Relaxed structures from a DFT study of the reaction Cl* + H* → HCl(g) (recombinative desorption) at neighbouring atoms of two dimers in one row (Ge-Cl and Ge-H) on otherwise H-covered Si0.75Ge0.25(001)-2×1, strained to the lattice of Si (−1.0%)

They can include metastable forms and reference structures, such as a clean host or a free molecule. Learned potentials proposed many of the starting structures, and made any amorphous part.

A slab (ClGe30H47Si82), relaxed in r2SCAN+rVV10 with the first 64 atoms held:
160
Lattice="15.3748 0 0 0 15.3748 0 0 0 25" pbc="T T F"
H 1.922 0.796 6.033
H 5.766 0.796 6.033
H 9.609 0.796 6.033
H 13.453 0.758 6
H 1.922 3.047 6.033
H 5.766 3.047 6.033
H 9.609 3.047 6.033
H 13.453 3.085 6
H 1.922 4.64 6.033
H 5.766 4.64 6.033
H 9.609 4.602 6
H 13.453 4.602 6
H 1.922 6.891 6.033
H 5.766 6.891 6.033
H 9.609 6.929 6
H 13.453 6.929 6
H 1.922 8.446 6
H 5.766 8.483 6.033
H 9.609 8.483 6.033
H 13.453 8.483 6.033
H 5.766 10.735 6.033
H 9.609 10.735 6.033
H 13.453 10.735 6.033
H 1.922 10.773 6
H 1.922 12.327 6.033
H 5.766 12.327 6.033
H 9.609 12.327 6.033
H 13.453 12.327 6.033
H 1.922 14.579 6.033
H 5.766 14.579 6.033
H 9.609 14.579 6.033
H 13.453 14.579 6.033
Si 1.922 1.922 7.009
Si 5.766 1.922 7.009
Si 9.609 1.922 7.009
Ge 13.453 1.922 7.009
Si 1.922 5.766 7.009
Si 5.766 5.766 7.009
Ge 9.609 5.766 7.009
Ge 13.453 5.766 7.009
Ge 1.922 9.609 7.009
Si 5.766 9.609 7.009
Si 9.609 9.609 7.009
Si 13.453 9.609 7.009
Si 1.922 13.453 7.009
Si 5.766 13.453 7.009
Si 9.609 13.453 7.009
Si 13.453 13.453 7.009
Si 0 1.922 8.391
Ge 3.844 1.922 8.391
Si 7.687 1.922 8.391
Si 11.531 1.922 8.391
Ge 0 5.766 8.391
Si 3.844 5.766 8.391
Si 7.687 5.766 8.391
Si 11.531 5.766 8.391
Si 0 9.609 8.391
Si 3.844 9.609 8.391
Si 7.687 9.609 8.391
Si 11.531 9.609 8.391
Ge 0 13.453 8.391
Ge 3.844 13.453 8.391
Si 7.687 13.453 8.391
Si 11.531 13.453 8.391
Si 7.634 3.847 9.741
Si 11.578 3.843 9.738
Si 7.682 11.529 9.742
Si 11.544 11.531 9.743
Si 7.659 0 9.76
Ge 11.564 -0.001 9.792
Si 15.348 0.025 9.777
Si 15.347 3.817 9.774
Si 3.855 3.867 9.767
Si 0.004 7.713 9.765
Si 3.864 7.689 9.752
Ge 7.655 7.686 9.797
Ge 11.545 7.688 9.782
Si 3.853 11.509 9.761
Si 15.371 11.506 9.763
Ge 3.873 15.372 9.842
Si 1.884 0.007 11.107
Si 1.914 3.844 11.063
Ge 9.606 3.847 11.062
Si 1.933 7.691 11.063
Si 9.609 7.693 11.133
Si 1.926 11.522 11.067
Si 9.612 11.529 11.052
Si 9.579 15.372 11.082
Si 13.486 0.009 11.239
Si 5.75 3.843 11.174
Si 13.449 3.806 11.193
Si 5.725 7.687 11.211
Ge 13.495 7.712 11.249
Ge 13.458 11.537 11.214
Ge 5.771 11.557 11.208
Si 5.808 15.355 11.245
Si 1.909 1.937 12.4
Si 9.607 1.904 12.411
Si 1.905 5.765 12.385
Si 9.629 5.776 12.44
Si 1.922 9.605 12.396
Si 9.63 9.629 12.416
Si 1.921 13.444 12.395
Si 9.593 13.445 12.379
Ge 5.737 1.934 12.638
Si 13.423 1.92 12.626
Ge 5.716 5.753 12.631
Si 13.495 13.479 12.632
Ge 13.467 5.716 12.664
Ge 5.754 9.591 12.671
Si 13.468 9.634 12.685
Si 5.782 13.472 12.668
Ge 0.071 1.938 13.927
Si 11.419 1.915 13.889
Si 3.693 1.952 13.905
Ge 7.781 5.739 13.948
Si 11.431 5.735 13.932
Si 0.136 5.763 13.919
Si 3.683 5.762 13.908
Si 0.119 9.613 13.903
Si 3.702 9.581 13.921
Si 11.448 9.637 13.912
Si 7.816 9.651 13.904
Si 0.117 13.44 13.899
Si 3.74 13.458 13.877
Si 7.81 13.461 13.897
Ge 11.45 13.464 13.893
Ge 7.795 1.901 13.956
Si 10.822 0.02 15.144
Si 3.121 3.855 15.148
Si 0.704 7.693 15.131
Si 3.108 7.674 15.145
Si 0.691 11.529 15.136
Si 0.687 15.347 15.143
Ge 3.126 0.003 15.156
Si 10.885 3.818 15.159
Si 0.724 3.873 15.174
Ge 8.427 7.731 15.158
Ge 10.917 7.694 15.192
Ge 3.134 11.535 15.162
Si 10.856 11.53 15.159
Ge 8.416 11.554 15.189
Si 8.423 15.331 15.162
Ge 8.453 3.824 15.27
H 11.386 0.018 16.525
H 11.49 3.793 16.523
H 3.697 3.855 16.524
H 0.145 7.692 16.515
H 3.655 7.664 16.532
H 0.135 11.528 16.521
H 11.417 11.544 16.541
H 0.14 15.333 16.531
H 0.174 3.886 16.561
H 11.455 7.711 16.628
H 3.7 11.553 16.588
H 7.839 11.554 16.609
H 7.883 15.301 16.553
H 3.698 15.37 16.581
H 7.898 3.83 16.699
Cl 7.594 7.78 17.184

A slab (Ge30H46Si82), relaxed in r2SCAN+rVV10 with the first 64 atoms held:
158
Lattice="15.3748 0 0 0 15.3748 0 0 0 25" pbc="T T F"
H 1.922 0.796 6.033
H 5.766 0.796 6.033
H 9.609 0.796 6.033
H 13.453 0.758 6
H 1.922 3.047 6.033
H 5.766 3.047 6.033
H 9.609 3.047 6.033
H 13.453 3.085 6
H 1.922 4.64 6.033
H 5.766 4.64 6.033
H 9.609 4.602 6
H 13.453 4.602 6
H 1.922 6.891 6.033
H 5.766 6.891 6.033
H 9.609 6.929 6
H 13.453 6.929 6
H 1.922 8.446 6
H 5.766 8.483 6.033
H 9.609 8.483 6.033
H 13.453 8.483 6.033
H 5.766 10.735 6.033
H 9.609 10.735 6.033
H 13.453 10.735 6.033
H 1.922 10.773 6
H 1.922 12.327 6.033
H 5.766 12.327 6.033
H 9.609 12.327 6.033
H 13.453 12.327 6.033
H 1.922 14.579 6.033
H 5.766 14.579 6.033
H 9.609 14.579 6.033
H 13.453 14.579 6.033
Si 1.922 1.922 7.009
Si 5.766 1.922 7.009
Si 9.609 1.922 7.009
Ge 13.453 1.922 7.009
Si 1.922 5.766 7.009
Si 5.766 5.766 7.009
Ge 9.609 5.766 7.009
Ge 13.453 5.766 7.009
Ge 1.922 9.609 7.009
Si 5.766 9.609 7.009
Si 9.609 9.609 7.009
Si 13.453 9.609 7.009
Si 1.922 13.453 7.009
Si 5.766 13.453 7.009
Si 9.609 13.453 7.009
Si 13.453 13.453 7.009
Si 0 1.922 8.391
Ge 3.844 1.922 8.391
Si 7.687 1.922 8.391
Si 11.531 1.922 8.391
Ge 0 5.766 8.391
Si 3.844 5.766 8.391
Si 7.687 5.766 8.391
Si 11.531 5.766 8.391
Si 0 9.609 8.391
Si 3.844 9.609 8.391
Si 7.687 9.609 8.391
Si 11.531 9.609 8.391
Ge 0 13.453 8.391
Ge 3.844 13.453 8.391
Si 7.687 13.453 8.391
Si 11.531 13.453 8.391
Si 7.635 3.847 9.74
Si 11.579 3.843 9.737
Si 7.684 11.528 9.745
Si 11.54 11.529 9.747
Si 7.659 0 9.758
Ge 11.567 -0.002 9.79
Si 15.35 0.026 9.775
Si 15.347 3.817 9.773
Si 3.856 3.867 9.767
Si 0.003 7.713 9.764
Si 3.864 7.689 9.751
Ge 7.655 7.687 9.799
Ge 11.54 7.69 9.787
Si 3.855 11.508 9.762
Si 15.37 11.506 9.762
Ge 3.872 15.372 9.84
Si 1.884 0.007 11.106
Si 1.915 3.844 11.061
Ge 9.607 3.848 11.06
Si 1.932 7.69 11.06
Si 9.604 7.699 11.146
Si 1.926 11.522 11.064
Si 9.608 11.521 11.066
Si 9.581 15.372 11.077
Si 13.489 0.011 11.235
Si 5.752 3.844 11.174
Si 13.451 3.805 11.19
Si 5.724 7.684 11.211
Ge 13.495 7.711 11.247
Ge 13.458 11.536 11.214
Ge 5.773 11.552 11.209
Si 5.806 15.356 11.24
Si 1.909 1.937 12.399
Si 9.608 1.903 12.404
Si 1.905 5.765 12.383
Si 9.632 5.777 12.44
Si 1.921 9.605 12.393
Si 1.921 13.444 12.393
Si 9.599 13.444 12.378
Si 9.632 9.628 12.453
Ge 5.738 1.933 12.634
Si 13.423 1.919 12.623
Ge 5.725 5.752 12.633
Si 13.499 13.481 12.626
Ge 13.465 5.714 12.662
Ge 5.757 9.586 12.675
Si 13.47 9.631 12.684
Si 5.777 13.473 12.66
Ge 0.071 1.938 13.926
Ge 7.796 1.901 13.948
Si 11.419 1.915 13.884
Si 3.695 1.952 13.902
Si 11.431 5.736 13.93
Si 0.135 5.762 13.916
Si 3.685 5.761 13.901
Si 0.119 9.613 13.901
Si 3.701 9.581 13.915
Si 7.797 9.613 13.945
Si 11.464 9.631 13.925
Si 0.118 13.441 13.897
Si 3.74 13.458 13.874
Si 7.802 13.474 13.884
Ge 11.458 13.469 13.888
Ge 7.786 5.767 13.953
Si 10.822 0.022 15.14
Si 3.122 3.855 15.143
Si 0.702 7.692 15.128
Si 3.105 7.672 15.136
Si 0.691 11.529 15.133
Ge 8.426 11.558 15.145
Si 0.688 15.347 15.141
Ge 3.127 0.003 15.154
Ge 8.448 3.83 15.25
Si 10.881 3.818 15.152
Si 0.724 3.872 15.172
Ge 8.402 7.722 15.248
Ge 10.906 7.689 15.192
Ge 3.134 11.534 15.158
Si 10.874 11.533 15.15
Si 8.424 15.334 15.157
H 11.385 0.021 16.522
H 11.483 3.79 16.517
H 3.698 3.856 16.52
H 0.147 7.691 16.514
H 3.653 7.663 16.524
H 0.136 11.529 16.518
H 11.422 11.562 16.537
H 0.142 15.331 16.529
H 7.881 15.305 16.547
H 0.177 3.887 16.56
H 11.505 7.692 16.606
H 3.699 11.552 16.585
H 3.699 15.37 16.578
H 7.9 3.824 16.683

A slab (Ge30H46Si82), relaxed in r2SCAN+rVV10 with the first 64 atoms held:
158
Lattice="15.3748 0 0 0 15.3748 0 0 0 25" pbc="T T F"
H 1.922 0.796 6.033
H 5.766 0.796 6.033
H 9.609 0.796 6.033
H 13.453 0.758 6
H 1.922 3.047 6.033
H 5.766 3.047 6.033
H 9.609 3.047 6.033
H 13.453 3.085 6
H 1.922 4.64 6.033
H 5.766 4.64 6.033
H 9.609 4.602 6
H 13.453 4.602 6
H 1.922 6.891 6.033
H 5.766 6.891 6.033
H 9.609 6.929 6
H 13.453 6.929 6
H 1.922 8.446 6
H 5.766 8.483 6.033
H 9.609 8.483 6.033
H 13.453 8.483 6.033
H 5.766 10.735 6.033
H 9.609 10.735 6.033
H 13.453 10.735 6.033
H 1.922 10.773 6
H 1.922 12.327 6.033
H 5.766 12.327 6.033
H 9.609 12.327 6.033
H 13.453 12.327 6.033
H 1.922 14.579 6.033
H 5.766 14.579 6.033
H 9.609 14.579 6.033
H 13.453 14.579 6.033
Si 1.922 1.922 7.009
Si 5.766 1.922 7.009
Si 9.609 1.922 7.009
Ge 13.453 1.922 7.009
Si 1.922 5.766 7.009
Si 5.766 5.766 7.009
Ge 9.609 5.766 7.009
Ge 13.453 5.766 7.009
Ge 1.922 9.609 7.009
Si 5.766 9.609 7.009
Si 9.609 9.609 7.009
Si 13.453 9.609 7.009
Si 1.922 13.453 7.009
Si 5.766 13.453 7.009
Si 9.609 13.453 7.009
Si 13.453 13.453 7.009
Si 0 1.922 8.391
Ge 3.844 1.922 8.391
Si 7.687 1.922 8.391
Si 11.531 1.922 8.391
Ge 0 5.766 8.391
Si 3.844 5.766 8.391
Si 7.687 5.766 8.391
Si 11.531 5.766 8.391
Si 0 9.609 8.391
Si 3.844 9.609 8.391
Si 7.687 9.609 8.391
Si 11.531 9.609 8.391
Ge 0 13.453 8.391
Ge 3.844 13.453 8.391
Si 7.687 13.453 8.391
Si 11.531 13.453 8.391
Si 7.632 3.847 9.736
Si 11.582 3.844 9.735
Si 7.677 11.527 9.747
Si 7.659 0 9.761
Ge 11.565 -0.001 9.792
Si 15.349 0.025 9.777
Si 15.349 3.816 9.77
Si 3.851 3.866 9.761
Si 0.006 7.714 9.763
Si 3.868 7.692 9.752
Ge 7.659 7.687 9.798
Ge 11.549 7.691 9.782
Si 3.851 11.51 9.759
Si 11.533 11.524 9.755
Si 15.368 11.507 9.762
Ge 3.879 15.371 9.845
Si 1.886 0.005 11.104
Si 1.914 3.842 11.062
Ge 9.605 3.831 11.054
Si 1.935 7.694 11.061
Si 9.613 7.705 11.137
Si 1.924 11.527 11.063
Si 9.596 11.522 11.076
Si 9.58 15.356 11.081
Si 13.487 0.004 11.238
Si 5.745 3.834 11.162
Si 13.455 3.8 11.188
Si 5.731 7.703 11.212
Ge 13.498 7.721 11.25
Ge 13.458 11.543 11.214
Ge 5.762 11.572 11.207
Si 5.814 15.346 11.252
Si 1.91 1.936 12.398
Si 9.608 1.892 12.406
Si 1.907 5.766 12.379
Si 9.652 5.775 12.418
Si 1.923 9.61 12.393
Si 1.924 13.445 12.396
Si 9.578 13.44 12.393
Si 9.634 9.61 12.472
Ge 5.739 1.933 12.635
Si 13.425 1.916 12.622
Ge 13.485 5.714 12.648
Ge 5.697 5.752 12.6
Si 13.484 13.48 12.638
Ge 5.763 9.609 12.674
Si 13.472 9.645 12.687
Si 5.814 13.473 12.689
Ge 0.073 1.936 13.925
Si 3.696 1.949 13.901
Si 11.421 1.901 13.884
Ge 7.757 5.719 13.91
Si 11.454 5.724 13.913
Si 0.142 5.764 13.917
Si 3.682 5.761 13.903
Si 0.123 9.62 13.902
Si 3.705 9.593 13.913
Si 11.472 9.697 13.937
Si 0.115 13.441 13.894
Si 7.832 13.377 13.939
Ge 11.437 13.441 13.896
Si 3.753 13.458 13.869
Ge 7.796 1.89 13.953
Si 7.776 9.856 13.979
Ge 8.512 7.803 14.807
Si 10.813 0.007 15.136
Si 10.904 3.815 15.145
Si 3.123 3.852 15.142
Si 0.708 7.697 15.125
Si 3.112 7.68 15.13
Ge 10.971 7.706 15.141
Si 0.694 11.535 15.136
Si 0.69 15.345 15.14
Si 8.412 15.304 15.146
Ge 3.13 -0.001 15.152
Si 0.726 3.871 15.17
Ge 3.136 11.543 15.161
Si 10.769 11.548 15.195
Ge 8.475 3.823 15.252
Ge 8.285 11.61 15.563
H 11.379 0.02 16.517
H 11.496 3.803 16.515
H 3.699 3.858 16.519
H 0.158 7.692 16.513
H 3.66 7.666 16.519
H 0.136 11.531 16.52
H 11.483 11.566 16.509
H 0.144 15.333 16.529
H 7.888 15.31 16.545
H 0.179 3.889 16.559
H 11.33 7.68 16.632
H 3.705 11.553 16.586
H 3.701 15.372 16.577
H 7.909 3.88 16.677

A slab (Ge30H46Si82), relaxed in r2SCAN+rVV10 with the first 64 atoms held:
158
Lattice="15.3748 0 0 0 15.3748 0 0 0 25" pbc="T T F"
H 1.922 0.796 6.033
H 5.766 0.796 6.033
H 9.609 0.796 6.033
H 13.453 0.758 6
H 1.922 3.047 6.033
H 5.766 3.047 6.033
H 9.609 3.047 6.033
H 13.453 3.085 6
H 1.922 4.64 6.033
H 5.766 4.64 6.033
H 9.609 4.602 6
H 13.453 4.602 6
H 1.922 6.891 6.033
H 5.766 6.891 6.033
H 9.609 6.929 6
H 13.453 6.929 6
H 1.922 8.446 6
H 5.766 8.483 6.033
H 9.609 8.483 6.033
H 13.453 8.483 6.033
H 5.766 10.735 6.033
H 9.609 10.735 6.033
H 13.453 10.735 6.033
H 1.922 10.773 6
H 1.922 12.327 6.033
H 5.766 12.327 6.033
H 9.609 12.327 6.033
H 13.453 12.327 6.033
H 1.922 14.579 6.033
H 5.766 14.579 6.033
H 9.609 14.579 6.033
H 13.453 14.579 6.033
Si 1.922 1.922 7.009
Si 5.766 1.922 7.009
Si 9.609 1.922 7.009
Ge 13.453 1.922 7.009
Si 1.922 5.766 7.009
Si 5.766 5.766 7.009
Ge 9.609 5.766 7.009
Ge 13.453 5.766 7.009
Ge 1.922 9.609 7.009
Si 5.766 9.609 7.009
Si 9.609 9.609 7.009
Si 13.453 9.609 7.009
Si 1.922 13.453 7.009
Si 5.766 13.453 7.009
Si 9.609 13.453 7.009
Si 13.453 13.453 7.009
Si 0 1.922 8.391
Ge 3.844 1.922 8.391
Si 7.687 1.922 8.391
Si 11.531 1.922 8.391
Ge 0 5.766 8.391
Si 3.844 5.766 8.391
Si 7.687 5.766 8.391
Si 11.531 5.766 8.391
Si 0 9.609 8.391
Si 3.844 9.609 8.391
Si 7.687 9.609 8.391
Si 11.531 9.609 8.391
Ge 0 13.453 8.391
Ge 3.844 13.453 8.391
Si 7.687 13.453 8.391
Si 11.531 13.453 8.391
Si 7.635 3.846 9.742
Si 11.576 3.843 9.74
Si 3.859 7.686 9.748
Si 7.687 11.528 9.743
Si 11.55 11.528 9.742
Ge 3.866 -0.001 9.834
Si 7.656 0 9.754
Si 15.352 0.027 9.773
Si 15.346 3.817 9.775
Si 3.862 3.867 9.771
Si 0 7.711 9.763
Ge 7.647 7.689 9.802
Ge 11.53 7.698 9.798
Si 0 11.505 9.762
Si 3.859 11.505 9.762
Ge 11.572 15.373 9.788
Si 1.883 0.007 11.106
Si 9.581 0.02 11.068
Si 1.915 3.844 11.06
Ge 9.604 3.866 11.064
Si 1.929 7.685 11.059
Si 1.93 11.518 11.065
Si 9.618 11.521 11.054
Si 13.494 0.014 11.233
Si 13.448 3.811 11.194
Si 5.758 3.851 11.184
Si 5.712 7.663 11.209
Si 9.586 7.704 11.164
Ge 13.495 7.702 11.247
Ge 5.78 11.533 11.211
Ge 13.464 11.526 11.214
Si 5.799 15.364 11.227
Si 9.627 13.454 12.347
Si 1.91 1.938 12.399
Si 9.608 1.915 12.407
Si 1.906 5.762 12.386
Si 1.925 9.599 12.392
Si 1.925 13.442 12.39
Si 9.612 5.782 12.46
Si 9.639 9.66 12.481
Ge 5.74 1.93 12.634
Si 13.425 1.922 12.623
Si 5.757 13.473 12.629
Si 13.519 13.479 12.613
Ge 5.759 5.749 12.66
Ge 13.451 5.716 12.675
Ge 5.763 9.561 12.672
Si 13.478 9.618 12.683
Si 7.787 13.494 13.831
Ge 0.073 1.938 13.926
Si 11.421 1.926 13.884
Si 3.697 1.952 13.901
Si 0.131 5.76 13.915
Si 3.696 5.758 13.895
Si 11.413 5.759 13.942
Si 0.126 9.605 13.902
Si 3.706 9.567 13.913
Si 11.486 9.57 13.938
Si 0.127 13.438 13.897
Si 3.74 13.457 13.875
Ge 11.481 13.477 13.872
Ge 7.797 1.897 13.955
Ge 7.813 5.854 14.008
Si 7.772 9.368 13.993
Ge 8.52 11.446 14.731
Si 10.842 0.02 15.133
Si 10.871 3.827 15.15
Si 3.124 3.857 15.141
Si 0.706 7.685 15.131
Si 3.108 7.661 15.138
Si 0.7 11.523 15.129
Si 10.925 11.513 15.099
Si 0.69 15.347 15.14
Ge 3.13 0.004 15.153
Ge 8.434 3.847 15.24
Si 0.727 3.873 15.172
Ge 10.813 7.678 15.237
Ge 3.144 11.525 15.151
Si 8.447 15.317 15.153
Ge 8.277 7.672 15.643
H 11.397 0.003 16.519
H 11.476 3.787 16.514
H 3.7 3.854 16.518
H 0.149 7.69 16.516
H 3.66 7.658 16.525
H 0.15 11.527 16.517
H 7.893 15.246 16.536
H 0.144 15.327 16.528
H 0.18 3.883 16.56
H 11.576 7.695 16.577
H 3.708 11.548 16.578
H 11.259 11.579 16.551
H 3.703 15.366 16.577
H 7.911 3.802 16.685
